Relaxed structures: Pnma SrHfO3(010) on Pbam PbZrO3(001)

2 cells of SrHfO3(010) on 1 of PbZrO3(001), with [001] along [100]; the film is strained by +2.1% and +2.1% in the plane and −1.0% along its normal. The learned potential PET-MAD placed the film on the substrate, for up to three pairs of terminations. DFT then relaxed up to 6 Å on each side of the interface, with the rest of the substrate held and the rest of the film rigid, and the same atoms of each slab alone.

The interface (20 Hf, 132 O, 24 Pb, 20 Sr and 24 Zr atoms), relaxed in r2SCAN+rVV10:
220
Lattice="5.8805 0 0 0 11.8044 0 0 0 57.6" pbc="T T F"
Pb 0.816 1.592 7.25
Pb 3.758 4.315 7.249
Pb 1.85 7.668 7.592
O 4.185 7.847 7.553
O 1.24 9.854 7.553
Pb 4.792 10.034 7.586
O 4.606 2.264 7.716
O 1.671 3.641 7.715
O 0.28 0.316 9.142
O 3.228 5.578 9.148
O 0.258 6.092 9.384
O 3.192 11.617 9.38
Zr 4.489 7.271 9.519
Zr 1.544 10.436 9.518
Zr 4.364 1.495 9.653
Zr 1.427 4.406 9.652
O 2.529 8.52 9.658
O 5.467 9.186 9.657
O 2.973 2.888 10.159
O 0.034 3.013 10.157
Pb 1.242 1.542 11.64
Pb 4.179 4.365 11.64
O 4.12 7.146 11.582
O 1.182 10.557 11.581
O 4.71 1.018 11.662
O 1.774 4.884 11.663
Pb 1.685 7.46 11.65
Pb 4.629 10.252 11.653
O 0.182 2.816 13.424
O 3.122 3.086 13.424
O 2.759 8.718 13.424
O 5.699 8.989 13.424
Zr 4.36 1.469 13.689
Zr 1.42 4.433 13.689
Zr 4.46 7.371 13.689
Zr 1.52 10.335 13.689
O 2.94 0 13.87
O 0 5.902 13.87
O 0 0 14.077
O 2.94 5.902 14.077
Pb 1.189 1.45 15.734
O 4.562 1.858 15.734
O 1.622 4.045 15.734
Pb 4.129 4.452 15.734
Pb 1.752 7.352 15.734
O 4.259 7.76 15.734
O 1.319 9.947 15.734
Pb 4.692 10.354 15.734
O 0 0 17.392
O 2.94 5.902 17.392
O 2.94 0 17.599
O 0 5.902 17.599
Zr 4.36 1.469 17.78
Zr 1.42 4.433 17.78
Zr 4.46 7.371 17.78
Zr 1.52 10.335 17.78
O 0.182 2.816 18.045
O 3.122 3.086 18.045
O 2.759 8.718 18.045
O 5.699 8.989 18.045
O 4.705 1.11 19.831
Pb 1.231 1.52 19.831
Pb 4.172 4.382 19.831
O 1.764 4.792 19.831
O 4.116 7.013 19.831
Pb 1.709 7.422 19.831
Pb 4.649 10.284 19.831
O 1.176 10.694 19.831
O 0.182 2.816 21.617
O 3.122 3.086 21.617
O 2.759 8.718 21.617
O 5.699 8.989 21.617
Zr 4.36 1.469 21.882
Zr 1.42 4.433 21.882
Zr 4.46 7.371 21.882
Zr 1.52 10.335 21.882
O 2.94 0 22.062
O 0 5.902 22.062
O 0 0 22.27
O 2.94 5.902 22.27
Pb 1.189 1.45 23.927
O 4.562 1.858 23.927
O 1.622 4.045 23.927
Pb 4.129 4.452 23.927
Pb 1.752 7.352 23.927
O 4.259 7.76 23.927
O 1.319 9.947 23.927
Pb 4.692 10.354 23.927
O 0 0 25.585
O 2.94 5.902 25.585
O 2.942 11.801 25.756
O 0.006 5.91 25.857
Zr 4.35 1.462 25.971
Zr 1.43 4.431 25.975
Zr 4.448 7.373 25.976
Zr 1.528 10.341 25.972
O 0.187 2.818 26.242
O 3.139 3.102 26.221
O 2.733 8.696 26.223
O 5.691 8.987 26.252
O 4.674 1.14 28.017
Pb 1.19 1.546 28.029
Pb 4.184 4.376 28.032
O 1.802 4.788 28.021
O 4.072 7.016 28.022
Pb 1.692 7.417 28.024
O 1.207 10.675 28.019
Pb 4.702 10.247 28.052
O 0.202 2.809 29.783
O 5.744 8.918 29.751
O 3.132 3.096 30.028
Zr 4.406 1.435 30.098
Zr 1.466 4.457 30.095
Zr 4.411 7.334 30.095
O 2.817 8.772 30.055
Zr 1.472 10.359 30.1
O 5.835 5.852 30.208
O 5.829 11.757 30.374
O 2.9 0.034 30.451
O 2.907 5.926 30.536
Sr 1.395 1.507 32.106
O 4.695 1.82 32.103
O 1.169 4.141 32.109
Sr 4.423 4.39 32.078
Sr 1.47 7.392 32.124
O 4.714 7.67 32.109
O 1.171 9.998 32.106
Sr 4.478 10.265 32.08
O 3.087 5.743 33.797
O 3.096 11.639 33.773
O 2.746 2.756 33.982
O 2.766 8.664 33.986
Hf 4.379 1.508 34.115
Hf 1.482 4.426 34.123
Hf 4.397 7.408 34.129
Hf 1.495 10.331 34.111
O 0.148 0.144 34.202
O 0.147 6.043 34.249
O 5.724 3.092 34.479
O 5.729 8.998 34.478
O 4.016 1.31 36.131
Sr 1.442 1.608 36.114
O 1.881 4.394 36.136
Sr 4.43 4.572 36.142
O 4.013 7.218 36.138
Sr 1.45 7.511 36.117
O 1.876 10.311 36.13
Sr 4.431 10.474 36.138
O 0.163 0.156 37.86
O 5.724 3.104 37.861
O 0.163 6.058 37.86
O 5.724 9.006 37.861
Hf 4.413 1.468 38.148
Hf 1.473 4.42 38.147
Hf 4.413 7.37 38.148
Hf 1.473 10.322 38.147
O 2.781 2.781 38.431
O 3.106 5.73 38.433
O 2.781 8.684 38.431
O 3.106 11.633 38.433
Sr 1.495 1.326 40.165
O 4.825 1.573 40.164
Sr 4.391 4.276 40.164
O 1.06 4.524 40.164
Sr 1.495 7.228 40.165
O 4.825 7.475 40.164
Sr 4.391 10.178 40.164
O 1.06 10.426 40.164
O 2.784 2.783 41.894
O 3.107 5.731 41.895
O 2.784 8.685 41.894
O 3.107 11.633 41.895
Hf 4.413 1.468 42.181
Hf 1.473 4.42 42.181
Hf 4.413 7.37 42.181
Hf 1.473 10.322 42.181
O 0.164 0.157 42.466
O 5.726 3.104 42.468
O 0.164 6.059 42.466
O 5.726 9.007 42.468
O 4.001 1.365 44.198
Sr 1.451 1.612 44.198
O 1.886 4.318 44.197
Sr 4.436 4.562 44.197
O 4.001 7.267 44.198
Sr 1.451 7.514 44.198
O 1.886 10.22 44.197
Sr 4.436 10.464 44.197
O 0.163 0.156 45.927
O 5.724 3.104 45.927
O 0.163 6.058 45.927
O 5.724 9.006 45.927
Hf 4.397 1.494 46.194
Hf 1.484 4.447 46.193
Hf 4.397 7.397 46.194
Hf 1.484 10.349 46.193
O 2.773 2.775 46.489
O 3.114 5.724 46.492
O 2.773 8.677 46.489
O 3.114 11.627 46.492
O 4.777 1.503 48.228
O 1.115 4.445 48.229
O 4.777 7.405 48.228
O 1.115 10.347 48.229
Sr 1.504 1.454 48.382
Sr 4.382 4.404 48.379
Sr 1.504 7.356 48.382
Sr 4.382 10.306 48.379
O 2.943 2.948 49.988
O 2.948 5.898 49.986
O 2.943 8.85 49.988
O 2.948 11.8 49.986
Hf 4.468 1.472 50.145
Hf 1.419 4.421 50.145
Hf 4.468 7.374 50.145
Hf 1.419 10.324 50.145
O 0.003 5.898 50.345
O 0.003 11.8 50.345
O 0.009 2.946 50.353
O 0.009 8.848 50.353

The strained slab of Pnma SrHfO3(010) alone (20 Hf, 60 O and 20 Sr atoms), relaxed in r2SCAN+rVV10:
100
Lattice="5.8805 0 0 0 11.8044 0 0 0 32" pbc="T T F"
O 4.824 1.653 6.884
O 1.062 4.601 6.884
O 4.825 7.551 6.884
O 1.061 10.506 6.883
Sr 1.332 1.212 7.069
Sr 4.555 4.164 7.069
Sr 1.333 7.11 7.069
Sr 4.554 10.063 7.069
O 2.716 2.706 8.602
O 3.167 5.659 8.599
O 2.718 8.61 8.599
O 3.169 11.56 8.599
Hf 4.395 1.426 8.846
Hf 1.489 4.377 8.847
Hf 4.395 7.329 8.846
Hf 1.49 10.28 8.846
O 0.211 0.204 9.153
O 5.675 3.155 9.153
O 0.21 6.105 9.153
O 5.676 9.056 9.152
O 3.996 1.376 10.9
Sr 1.454 1.619 10.932
O 1.89 4.33 10.9
Sr 4.433 4.57 10.934
O 3.996 7.279 10.9
Sr 1.453 7.522 10.932
O 1.89 10.232 10.899
Sr 4.432 10.474 10.933
O 0.163 0.155 12.626
O 5.725 3.103 12.626
O 0.163 6.057 12.626
O 5.725 9.005 12.626
Hf 4.413 1.467 12.913
Hf 1.473 4.419 12.912
Hf 4.413 7.369 12.913
Hf 1.473 10.321 12.912
O 2.781 2.78 13.196
O 3.106 5.729 13.198
O 2.781 8.683 13.196
O 3.106 11.632 13.198
Sr 1.496 1.325 14.93
O 4.826 1.572 14.929
Sr 4.391 4.275 14.929
O 1.061 4.523 14.929
Sr 1.496 7.227 14.93
O 4.826 7.474 14.929
Sr 4.391 10.177 14.929
O 1.061 10.425 14.929
O 2.784 2.782 16.659
O 3.107 5.73 16.66
O 2.784 8.685 16.659
O 3.107 11.632 16.66
Hf 4.413 1.467 16.946
Hf 1.474 4.419 16.946
Hf 4.413 7.369 16.946
Hf 1.474 10.322 16.946
O 0.165 0.156 17.231
O 5.726 3.103 17.233
O 0.165 6.058 17.231
O 5.726 9.006 17.233
O 4.001 1.364 18.963
Sr 1.451 1.611 18.963
O 1.886 4.317 18.962
Sr 4.436 4.561 18.962
O 4.001 7.266 18.963
Sr 1.451 7.513 18.963
O 1.886 10.22 18.962
Sr 4.436 10.463 18.962
O 0.163 0.155 20.692
O 5.725 3.103 20.692
O 0.163 6.057 20.692
O 5.725 9.005 20.692
Hf 4.397 1.494 20.959
Hf 1.484 4.446 20.958
Hf 4.397 7.396 20.959
Hf 1.484 10.348 20.958
O 2.773 2.774 21.254
O 3.115 5.723 21.257
O 2.773 8.676 21.254
O 3.115 11.626 21.257
O 4.777 1.502 22.994
O 1.115 4.444 22.994
O 4.777 7.404 22.994
O 1.115 10.347 22.994
Sr 1.504 1.453 23.147
Sr 4.383 4.403 23.144
Sr 1.504 7.355 23.147
Sr 4.383 10.305 23.144
O 2.943 2.947 24.753
O 2.948 5.897 24.752
O 2.943 8.849 24.753
O 2.948 11.8 24.752
Hf 4.468 1.471 24.91
Hf 1.419 4.421 24.91
Hf 4.468 7.373 24.91
Hf 1.419 10.323 24.91
O 0.009 2.945 25.118
O 0.003 5.897 25.11
O 0.009 8.847 25.118
O 0.003 11.8 25.11

The interface (20 Hf, 132 O, 24 Pb, 20 Sr and 24 Zr atoms), relaxed in r2SCAN+rVV10:
220
Lattice="5.8805 0 0 0 11.8044 0 0 0 56" pbc="T T F"
Pb 1.123 1.361 6.551
Pb 4.069 4.543 6.559
Pb 1.805 7.257 6.567
Pb 4.75 10.448 6.566
O 4.814 0.945 6.69
O 1.878 4.953 6.691
O 3.997 6.843 6.692
O 1.06 10.867 6.692
O 0.334 2.697 8.372
O 3.272 3.201 8.37
O 2.614 8.608 8.371
O 5.556 9.095 8.366
Zr 4.384 1.483 8.657
Zr 1.443 4.419 8.657
O 5.875 5.896 8.725
Zr 4.435 7.383 8.656
Zr 1.496 10.324 8.657
O 2.944 11.802 8.727
O 2.935 5.903 9.195
O 5.878 11.8 9.196
Pb 1.174 1.439 10.731
O 4.551 1.85 10.72
O 1.608 4.05 10.72
Pb 4.113 4.468 10.732
Pb 1.763 7.347 10.733
O 4.275 7.749 10.719
O 1.337 9.956 10.72
Pb 4.701 10.369 10.734
O 0 0 12.383
O 2.94 5.902 12.383
O 2.94 0 12.59
O 0 5.902 12.59
Zr 4.36 1.469 12.771
Zr 1.42 4.433 12.771
Zr 4.46 7.371 12.771
Zr 1.52 10.335 12.771
O 0.182 2.816 13.036
O 3.122 3.086 13.036
O 2.759 8.718 13.036
O 5.699 8.989 13.036
O 4.705 1.11 14.822
Pb 1.231 1.52 14.822
Pb 4.172 4.382 14.822
O 1.764 4.792 14.822
O 4.116 7.013 14.822
Pb 1.709 7.422 14.822
Pb 4.649 10.284 14.822
O 1.176 10.694 14.822
O 0.182 2.816 16.608
O 3.122 3.086 16.608
O 2.759 8.718 16.608
O 5.699 8.989 16.608
Zr 4.36 1.469 16.873
Zr 1.42 4.433 16.873
Zr 4.46 7.371 16.873
Zr 1.52 10.335 16.873
O 2.94 0 17.054
O 0 5.902 17.054
O 0 0 17.261
O 2.94 5.902 17.261
Pb 1.189 1.45 18.919
O 4.562 1.858 18.919
O 1.622 4.045 18.919
Pb 4.129 4.452 18.919
Pb 1.752 7.352 18.919
O 4.259 7.76 18.919
O 1.319 9.947 18.919
Pb 4.692 10.354 18.919
O 0 0 20.576
O 2.94 5.902 20.576
O 2.94 0 20.783
O 0 5.902 20.783
Zr 4.36 1.469 20.964
Zr 1.42 4.433 20.964
Zr 4.46 7.371 20.964
Zr 1.52 10.335 20.964
O 0.182 2.816 21.229
O 3.122 3.086 21.229
O 2.759 8.718 21.229
O 5.699 8.989 21.229
O 4.705 1.11 23.015
Pb 1.231 1.52 23.015
Pb 4.172 4.382 23.015
O 1.764 4.792 23.015
O 4.116 7.013 23.015
Pb 1.709 7.422 23.015
Pb 4.649 10.284 23.015
O 1.176 10.694 23.015
O 0.194 2.798 24.825
O 3.131 3.087 24.785
O 2.726 8.699 24.805
O 5.687 8.978 24.851
Zr 4.363 1.471 25.063
Zr 1.428 4.434 25.065
Zr 4.444 7.355 25.067
Zr 1.528 10.358 25.071
O 2.967 11.786 25.204
O 5.84 5.865 25.255
O 2.905 5.915 25.411
O 5.859 11.776 25.468
O 4.517 1.861 27.111
O 1.651 4.085 27.11
Pb 4.176 4.42 27.115
Pb 1.737 7.403 27.051
O 4.152 7.691 27.117
O 1.406 9.962 27.115
Pb 4.711 10.379 27.061
Pb 1.15 1.525 27.228
O 5.747 11.681 28.805
O 5.623 5.673 28.926
Zr 4.364 1.524 29.2
O 0.275 2.686 29.25
Zr 1.403 4.44 29.172
O 2.724 6.083 29.158
Zr 4.441 7.398 29.179
Zr 1.506 10.298 29.192
O 2.814 0.144 29.288
O 0.094 8.742 29.334
O 3.143 3.162 29.492
O 3.012 8.943 29.592
O 4.747 1.276 31.202
Sr 1.434 1.438 31.199
Sr 4.422 4.511 31.241
O 1.133 4.659 31.204
O 4.697 7.115 31.214
Sr 1.457 7.351 31.17
Sr 4.446 10.377 31.193
O 1.102 10.615 31.199
O 2.782 2.819 32.898
O 2.776 8.724 32.888
O 3.1 11.651 33.021
O 3.076 5.758 33.051
Hf 4.382 1.508 33.22
Hf 1.469 4.477 33.229
Hf 4.379 7.415 33.218
Hf 1.476 10.385 33.213
O 5.715 3.119 33.391
O 5.718 9.02 33.363
O 0.139 0.169 33.565
O 0.124 6.058 33.566
O 3.977 1.437 35.232
Sr 1.432 1.647 35.242
O 1.864 4.299 35.237
Sr 4.417 4.596 35.223
O 3.979 7.353 35.233
Sr 1.433 7.549 35.232
O 1.859 10.21 35.228
Sr 4.421 10.495 35.217
O 0.142 0.179 36.958
O 5.704 3.127 36.958
O 0.142 6.081 36.958
O 5.704 9.03 36.958
Hf 4.392 1.491 37.246
Hf 1.452 4.443 37.245
Hf 4.392 7.393 37.246
Hf 1.452 10.345 37.245
O 2.76 2.804 37.529
O 3.085 5.753 37.531
O 2.76 8.707 37.529
O 3.085 11.656 37.531
Sr 1.475 1.349 39.262
O 4.805 1.596 39.262
Sr 4.37 4.299 39.262
O 1.04 4.547 39.261
Sr 1.475 7.251 39.262
O 4.805 7.498 39.262
Sr 4.37 10.201 39.262
O 1.04 10.449 39.261
O 2.763 2.806 40.992
O 3.086 5.754 40.993
O 2.763 8.709 40.992
O 3.086 11.656 40.993
Hf 4.393 1.491 41.279
Hf 1.453 4.443 41.278
Hf 4.393 7.393 41.279
Hf 1.453 10.346 41.278
O 0.144 0.18 41.564
O 5.705 3.127 41.566
O 0.144 6.082 41.564
O 5.705 9.03 41.566
O 3.98 1.388 43.295
Sr 1.43 1.635 43.295
O 1.865 4.341 43.295
Sr 4.415 4.585 43.295
O 3.98 7.29 43.295
Sr 1.43 7.537 43.295
O 1.865 10.244 43.295
Sr 4.415 10.488 43.295
O 0.142 0.179 45.025
O 5.704 3.127 45.025
O 0.142 6.081 45.025
O 5.704 9.03 45.025
Hf 4.377 1.518 45.292
Hf 1.463 4.47 45.291
Hf 4.377 7.42 45.292
Hf 1.463 10.372 45.291
O 2.752 2.798 45.587
O 3.094 5.747 45.59
O 2.752 8.7 45.587
O 3.094 11.65 45.59
O 4.756 1.526 47.326
O 1.094 4.468 47.327
O 4.756 7.428 47.326
O 1.094 10.37 47.327
Sr 1.483 1.477 47.48
Sr 4.362 4.427 47.477
Sr 1.483 7.379 47.48
Sr 4.362 10.329 47.477
O 2.927 0.019 49.084
O 2.922 2.971 49.086
O 2.927 5.922 49.084
O 2.922 8.873 49.086
Hf 4.447 1.495 49.242
Hf 1.398 4.445 49.243
Hf 4.447 7.397 49.242
Hf 1.398 10.347 49.243
O 5.862 0.019 49.442
O 5.862 5.921 49.442
O 5.868 2.969 49.451
O 5.868 8.871 49.451

The interface (20 Hf, 132 O, 24 Pb, 20 Sr and 24 Zr atoms), relaxed in r2SCAN+rVV10:
220
Lattice="5.8805 0 0 0 11.8044 0 0 0 57.6" pbc="T T F"
Pb 0.816 1.592 7.09
Pb 3.758 4.315 7.09
Pb 1.85 7.668 7.433
O 4.185 7.847 7.394
O 1.24 9.854 7.394
Pb 4.792 10.034 7.427
O 4.606 2.264 7.557
O 1.671 3.641 7.556
O 0.28 0.316 8.983
O 3.228 5.578 8.989
O 0.258 6.092 9.225
O 3.192 11.617 9.221
Zr 4.489 7.271 9.36
Zr 1.544 10.436 9.359
Zr 4.364 1.495 9.494
Zr 1.427 4.406 9.493
O 2.529 8.52 9.499
O 5.467 9.186 9.498
O 2.973 2.888 10
O 0.034 3.013 9.998
O 4.12 7.146 11.423
O 1.182 10.557 11.422
O 4.71 1.018 11.503
Pb 1.242 1.542 11.481
Pb 4.179 4.365 11.481
O 1.774 4.884 11.504
Pb 1.685 7.46 11.491
Pb 4.629 10.252 11.494
O 0.182 2.816 13.265
O 3.122 3.086 13.265
O 2.759 8.718 13.265
O 5.699 8.989 13.265
Zr 4.36 1.469 13.53
Zr 1.42 4.433 13.53
Zr 4.46 7.371 13.53
Zr 1.52 10.335 13.53
O 2.94 0 13.711
O 0 5.902 13.711
O 0 0 13.918
O 2.94 5.902 13.918
Pb 1.189 1.45 15.575
O 4.562 1.858 15.575
O 1.622 4.045 15.575
Pb 4.129 4.452 15.575
Pb 1.752 7.352 15.575
O 4.259 7.76 15.575
O 1.319 9.947 15.575
Pb 4.692 10.354 15.575
O 0 0 17.233
O 2.94 5.902 17.233
O 2.94 0 17.44
O 0 5.902 17.44
Zr 4.36 1.469 17.621
Zr 1.42 4.433 17.621
Zr 4.46 7.371 17.621
Zr 1.52 10.335 17.621
O 0.182 2.816 17.886
O 3.122 3.086 17.886
O 2.759 8.718 17.886
O 5.699 8.989 17.886
O 4.705 1.11 19.672
Pb 1.231 1.52 19.672
Pb 4.172 4.382 19.672
O 1.764 4.792 19.672
O 4.116 7.013 19.672
Pb 1.709 7.422 19.672
Pb 4.649 10.284 19.672
O 1.176 10.694 19.672
O 0.182 2.816 21.458
O 3.122 3.086 21.458
O 2.759 8.718 21.458
O 5.699 8.989 21.458
Zr 4.36 1.469 21.723
Zr 1.42 4.433 21.723
Zr 4.46 7.371 21.723
Zr 1.52 10.335 21.723
O 2.94 0 21.904
O 0 5.902 21.904
O 0 0 22.111
O 2.94 5.902 22.111
Pb 1.189 1.45 23.768
O 4.562 1.858 23.768
O 1.622 4.045 23.768
Pb 4.129 4.452 23.768
Pb 1.752 7.352 23.768
O 4.259 7.76 23.768
O 1.319 9.947 23.768
Pb 4.692 10.354 23.768
O 0 0 25.426
O 2.94 5.902 25.426
O 0.028 5.901 25.633
O 2.963 11.771 25.649
Zr 4.348 1.473 25.802
Zr 1.406 4.377 25.81
Zr 4.479 7.333 25.812
Zr 1.446 10.308 25.8
O 0.179 2.794 26.017
O 3.135 3.111 26.007
O 2.864 8.804 26.132
O 5.758 8.937 26.116
Pb 4.079 10.178 27.831
O 4.564 1.351 27.891
Pb 4.122 4.226 27.895
O 1.799 4.778 27.86
O 4.12 7.011 27.872
Pb 1.695 7.33 27.874
O 1.615 10.691 27.87
Pb 1.185 1.296 28.005
O 2.905 8.83 29.48
O 2.936 2.926 29.569
O 0.028 5.918 29.737
O 0.062 0.057 29.787
Zr 4.346 1.438 29.944
Zr 1.407 4.438 29.903
Zr 4.429 7.27 29.901
Zr 1.387 10.318 29.927
O 5.862 2.925 30.249
O 5.824 8.835 30.245
O 2.948 5.867 30.305
O 2.968 11.741 30.291
O 1.5 4.346 32.028
O 1.496 10.238 32.037
O 4.397 1.433 32.212
O 4.403 7.327 32.197
Hf 0.059 2.871 32.407
Hf 2.946 5.818 32.419
Hf 0.039 8.766 32.415
Hf 2.945 11.71 32.424
O 1.468 1.388 32.625
O 1.462 7.295 32.627
O 4.434 4.365 32.734
O 4.428 10.264 32.742
Sr 2.944 2.933 34.354
O 0.368 3.12 34.401
O 2.612 5.628 34.414
Sr 0.056 5.736 34.356
Sr 2.929 8.832 34.37
O 0.357 9.02 34.403
O 2.611 11.526 34.414
Sr 0.056 11.641 34.357
O 4.574 1.262 36.051
O 4.575 7.163 36.055
O 4.263 4.19 36.223
O 4.26 10.092 36.226
Hf 0.006 2.918 36.417
Hf 2.975 5.848 36.416
Hf 0.002 8.819 36.419
Hf 2.975 11.752 36.417
O 1.633 1.553 36.629
O 1.635 7.458 36.626
O 1.335 4.512 36.737
O 1.334 10.414 36.734
Sr 0.046 0.083 38.427
O 5.492 2.788 38.427
Sr 2.941 3.035 38.428
O 3.376 5.741 38.427
Sr 0.046 5.985 38.427
O 5.492 8.69 38.427
Sr 2.941 8.937 38.428
O 3.376 11.643 38.427
O 1.653 1.579 40.157
O 1.334 4.527 40.157
O 1.653 7.481 40.157
O 1.334 10.429 40.157
Hf 0.023 2.891 40.444
Hf 2.963 5.843 40.444
Hf 0.023 8.793 40.444
Hf 2.963 11.745 40.444
O 4.596 1.251 40.73
O 4.272 4.204 40.728
O 4.596 7.153 40.73
O 4.272 10.106 40.728
O 2.551 0.044 42.46
Sr 2.986 2.749 42.461
O 0.435 2.996 42.461
Sr 0.001 5.699 42.461
O 2.551 5.947 42.46
Sr 2.986 8.651 42.461
O 0.435 8.898 42.461
Sr 0.001 11.601 42.461
O 4.598 1.251 44.191
O 4.274 4.206 44.191
O 4.598 7.153 44.191
O 4.274 10.108 44.191
Hf 0.023 2.891 44.478
Hf 2.964 5.843 44.477
Hf 0.023 8.793 44.478
Hf 2.964 11.745 44.477
O 1.655 1.58 44.763
O 1.336 4.527 44.765
O 1.655 7.482 44.763
O 1.336 10.43 44.765
Sr 0.043 0.093 46.463
O 5.486 2.794 46.486
Sr 2.946 3.045 46.464
O 3.383 5.747 46.485
Sr 0.043 5.995 46.463
O 5.486 8.696 46.486
Sr 2.946 8.947 46.464
O 3.383 11.649 46.485
O 1.701 1.629 48.237
O 1.285 4.581 48.239
O 1.701 7.532 48.237
O 1.285 10.484 48.239
Hf 0.004 2.854 48.547
Hf 2.981 5.806 48.546
Hf 0.004 8.756 48.547
Hf 2.981 11.708 48.546
O 4.658 1.185 48.794
O 4.21 4.138 48.792
O 4.658 7.088 48.794
O 4.21 10.041 48.792
Sr 2.822 2.638 50.326
Sr 0.167 5.591 50.328
Sr 2.822 8.54 50.326
Sr 0.167 11.494 50.328
O 2.55 0.13 50.506
O 0.435 3.082 50.506
O 2.55 6.032 50.506
O 0.435 8.984 50.506

The strained slab of Pnma SrHfO3(010) alone (20 Hf, 60 O and 20 Sr atoms), relaxed in r2SCAN+rVV10:
100
Lattice="5.8805 0 0 0 11.8044 0 0 0 32" pbc="T T F"
O 1.488 1.404 6.877
O 1.495 4.355 6.87
O 1.488 7.306 6.877
O 1.495 10.258 6.87
Hf 0.08 2.881 7.099
Hf 2.904 5.831 7.099
Hf 0.08 8.784 7.099
Hf 2.904 11.734 7.099
O 4.433 1.406 7.269
O 4.432 4.358 7.267
O 4.433 7.308 7.269
O 4.432 10.261 7.267
Sr 3.001 2.867 8.868
Sr 5.864 5.817 8.868
Sr 3.001 8.769 8.868
Sr 5.864 11.719 8.868
O 0.402 2.905 9.011
O 2.581 5.847 9.011
O 0.402 8.807 9.011
O 2.581 11.75 9.011
O 4.569 1.269 10.737
O 4.295 4.221 10.74
O 4.569 7.171 10.737
O 4.295 10.123 10.74
Hf 0.012 2.911 11.046
Hf 2.972 5.861 11.046
Hf 0.012 8.813 11.046
Hf 2.972 11.764 11.046
O 1.621 1.537 11.326
O 1.363 4.487 11.329
O 1.621 7.439 11.326
O 1.363 10.389 11.329
Sr 0.044 0.082 13.04
O 5.489 2.787 13.04
Sr 2.939 3.034 13.041
O 3.374 5.74 13.04
Sr 0.044 5.984 13.04
O 5.489 8.689 13.04
Sr 2.939 8.936 13.041
O 3.374 11.642 13.04
O 1.651 1.577 14.77
O 1.332 4.526 14.77
O 1.651 7.48 14.77
O 1.332 10.428 14.77
Hf 0.021 2.889 15.057
Hf 2.962 5.842 15.057
Hf 0.021 8.792 15.057
Hf 2.962 11.744 15.057
O 4.595 1.25 15.343
O 4.27 4.203 15.341
O 4.595 7.152 15.343
O 4.27 10.105 15.341
O 2.549 0.043 17.073
Sr 2.984 2.748 17.074
O 0.433 2.994 17.074
Sr 5.879 5.698 17.074
O 2.549 5.945 17.073
Sr 2.984 8.65 17.074
O 0.433 8.896 17.074
Sr 5.879 11.6 17.074
O 4.596 1.25 18.805
O 4.272 4.205 18.804
O 4.596 7.152 18.805
O 4.272 10.107 18.804
Hf 0.021 2.89 19.091
Hf 2.962 5.842 19.09
Hf 0.021 8.792 19.091
Hf 2.962 11.744 19.09
O 1.653 1.578 19.376
O 1.334 4.526 19.378
O 1.653 7.48 19.376
O 1.334 10.428 19.378
Sr 0.041 0.092 21.076
O 5.484 2.792 21.099
Sr 2.944 3.044 21.078
O 3.381 5.745 21.099
Sr 0.041 5.994 21.076
O 5.484 8.694 21.099
Sr 2.944 8.946 21.078
O 3.381 11.648 21.099
O 1.699 1.628 22.85
O 1.699 7.53 22.85
O 1.283 4.58 22.852
O 1.283 10.482 22.852
Hf 0.002 2.852 23.16
Hf 2.979 5.804 23.159
Hf 0.002 8.755 23.16
Hf 2.979 11.706 23.159
O 4.656 1.184 23.407
O 4.207 4.137 23.405
O 4.656 7.086 23.407
O 4.207 10.039 23.405
Sr 2.82 2.637 24.939
Sr 0.165 5.59 24.941
Sr 2.82 8.539 24.939
Sr 0.165 11.492 24.941
O 2.548 0.129 25.119
O 0.433 3.081 25.119
O 2.548 6.031 25.119
O 0.433 8.983 25.119
